Relaxed structures: R-3m KYS2(10-14) on Pm-3m BaSnO3(110)

2 cells of KYS2(10-14) on 3 of BaSnO3(110), with [1-210] along [001]; the film is strained by +2.4% and +1.3% in the plane and −0.5% along its normal. The learned potential PET-MAD placed the film on the substrate, for up to three pairs of terminations. DFT then relaxed up to 6 Å on each side of the interface, with the rest of the substrate held and the rest of the film rigid, and the same atoms of each slab alone.

The interface (21 Ba, 14 K, 63 O, 28 S, 21 Sn and 14 Y atoms), relaxed in r2SCAN+rVV10:
161
Lattice="4.1233 0 0 0 17.4936 0 0 0 53.76" pbc="T T F"
O 2.063 4.47 6.939
O 2.063 10.302 6.939
O 2.063 16.133 6.939
Ba 0.001 5.684 7.947
Ba 0.001 11.515 7.947
Ba 0.001 17.346 7.947
O 0.001 2.621 8.091
O 0.001 8.452 8.091
O 0.001 14.284 8.091
Sn 2.063 2.974 8.188
Sn 2.063 8.805 8.188
Sn 2.063 14.636 8.188
O 2.062 1.304 9.386
O 2.062 7.136 9.386
O 2.062 12.967 9.386
O 2.058 4.23 9.759
O 2.058 10.061 9.759
O 2.058 15.892 9.759
O 4.123 0.017 11.018
Sn 2.061 5.826 11.022
O 4.123 5.848 11.018
Sn 2.061 11.657 11.022
O 4.123 11.679 11.018
Sn 2.061 17.488 11.022
Ba 4.121 2.889 11.068
Ba 4.121 8.72 11.068
Ba 4.121 14.551 11.068
O 2.062 1.458 12.491
O 2.062 4.373 12.491
O 2.062 7.289 12.491
O 2.062 10.205 12.491
O 2.062 13.12 12.491
O 2.062 16.036 12.491
Ba 0 0 13.949
O 0 2.916 13.949
Sn 2.062 2.916 13.949
Ba 0 5.831 13.949
O 0 8.747 13.949
Sn 2.062 8.747 13.949
Ba 0 11.662 13.949
O 0 14.578 13.949
Sn 2.062 14.578 13.949
O 2.062 1.458 15.406
O 2.062 4.373 15.406
O 2.062 7.289 15.406
O 2.062 10.205 15.406
O 2.062 13.12 15.406
O 2.062 16.036 15.406
O 0 0 16.864
Sn 2.062 0 16.864
Ba 0 2.916 16.864
O 0 5.831 16.864
Sn 2.062 5.831 16.864
Ba 0 8.747 16.864
O 0 11.662 16.864
Sn 2.062 11.662 16.864
Ba 0 14.578 16.864
O 2.062 1.458 18.322
O 2.062 4.373 18.322
O 2.062 7.289 18.322
O 2.062 10.205 18.322
O 2.062 13.12 18.322
O 2.062 16.036 18.322
Ba 0 0 19.78
O 0 2.916 19.78
Sn 2.062 2.916 19.78
Ba 0 5.831 19.78
O 0 8.747 19.78
Sn 2.062 8.747 19.78
Ba 0 11.662 19.78
O 0 14.578 19.78
Sn 2.062 14.578 19.78
O 2.062 1.458 21.237
O 2.062 4.373 21.237
O 2.062 7.289 21.237
O 2.062 10.205 21.237
O 2.062 13.12 21.237
O 2.062 16.036 21.237
O 0 5.871 22.638
Ba 0 8.724 22.611
Sn 2.062 0.002 22.698
Ba 0 2.921 22.657
Sn 2.062 5.803 22.688
O 0 11.705 22.698
Sn 2.062 11.684 22.738
Ba 0 14.56 22.696
O 0 17.486 22.692
O 2.062 4.233 23.939
O 2.062 15.921 24.021
O 2.062 10.163 24.069
O 2.062 1.311 24.314
O 2.062 7.07 24.297
O 2.062 12.983 24.435
O 0.001 2.8 25.407
O 0 8.571 25.389
Sn 2.062 8.692 25.416
Sn 2.062 2.992 25.512
Sn 2.061 14.695 25.608
Ba 0 0.008 25.674
O 0 14.362 25.701
Ba 0 5.739 25.898
Ba 0 11.408 25.93
O 2.062 4.475 26.766
O 2.061 16.235 26.876
O 2.061 9.835 26.971
S 4.12 1.428 28.514
S 4.122 7.103 29.037
Y 2.06 17.096 28.999
Y 2.061 9.096 29.082
S 4.122 10.913 29.126
K 2.042 4.144 29.198
K 2.06 13.144 29.334
S 4.122 15.348 29.392
S 2.061 8.736 31.848
S 2.06 17.447 31.779
K 4.121 2.397 31.942
Y 4.122 6.897 31.943
K 4.122 11.239 32.134
Y 4.122 15.582 32.065
S 2.061 5 32.156
S 2.06 13.719 32.272
S 4.123 6.85 34.776
S 4.123 15.597 34.776
K 2.06 0.6 34.947
Y 2.06 4.973 34.947
K 2.06 9.346 34.947
Y 2.06 13.72 34.947
S 4.121 3.094 35.121
S 4.121 11.841 35.121
S 2.061 4.946 37.7
S 2.061 13.693 37.7
Y 4.122 3.07 37.872
K 4.121 7.443 37.872
Y 4.122 11.816 37.872
K 4.121 16.19 37.872
S 2.059 1.191 38.046
S 2.059 9.938 38.046
S 4.123 3.043 40.625
S 4.123 11.79 40.625
Y 2.06 1.166 40.797
K 2.06 5.539 40.797
Y 2.06 9.913 40.797
K 2.06 14.286 40.797
S 4.121 8.034 40.971
S 4.121 16.781 40.971
S 2.06 1.143 43.564
S 2.06 9.89 43.564
K 4.122 3.602 43.731
Y 4.121 8.043 43.736
K 4.122 12.348 43.731
Y 4.121 16.79 43.736
S 2.058 6.13 43.804
S 2.058 14.877 43.804
Y 2.059 5.986 46.433
Y 2.059 14.732 46.433
S 4.123 7.903 46.468
S 4.123 16.65 46.468
K 2.064 1.708 46.784
S 4.122 4.262 46.794
K 2.064 10.455 46.784
S 4.122 13.008 46.794

The strained slab of R-3m KYS2(10-14) alone (14 K, 28 S and 14 Y atoms), relaxed in r2SCAN+rVV10:
56
Lattice="4.1233 0 0 0 17.4936 0 0 0 32" pbc="T T F"
S 0.003 1.869 7.082
K 2.067 4.432 7.077
S 0.001 10.616 7.081
K 2.065 13.179 7.076
S 0.002 6.981 7.402
S 0.003 15.729 7.403
Y 2.063 0.141 7.45
Y 2.062 8.887 7.45
Y 0.001 6.837 10.145
S 2.063 8.745 10.073
Y 0.002 15.583 10.145
S 2.063 17.491 10.073
K 0.002 2.531 10.154
K 0.003 11.278 10.152
S 2.063 4.993 10.307
S 2.064 13.739 10.307
S 0.002 6.846 12.908
S 0.002 15.593 12.908
K 2.062 0.596 13.079
Y 2.063 4.97 13.079
K 2.062 9.343 13.079
Y 2.063 13.716 13.079
S 0 3.091 13.253
S 0 11.838 13.253
S 2.064 4.943 15.832
S 2.064 13.69 15.832
Y 0.001 3.066 16.004
K 0.001 7.439 16.004
Y 0.001 11.813 16.004
K 0.001 16.186 16.004
S 2.062 1.188 16.178
S 2.062 9.934 16.178
S 0.002 3.04 18.757
S 0.002 11.786 18.757
Y 2.063 1.163 18.928
K 2.062 5.536 18.928
Y 2.063 9.909 18.928
K 2.062 14.283 18.928
S 0 8.031 19.102
S 0 16.778 19.102
S 2.063 1.139 21.696
S 2.063 9.886 21.696
K 0.001 3.598 21.863
S 2.061 6.126 21.936
Y 0.001 8.04 21.867
K 0.001 12.345 21.863
S 2.061 14.873 21.936
Y 0.001 16.786 21.867
Y 2.062 5.982 24.565
S 0.002 7.9 24.6
Y 2.062 14.729 24.565
S 0.002 16.647 24.6
K 2.067 1.705 24.915
S 0.002 4.258 24.925
K 2.067 10.451 24.915
S 0.002 13.005 24.925
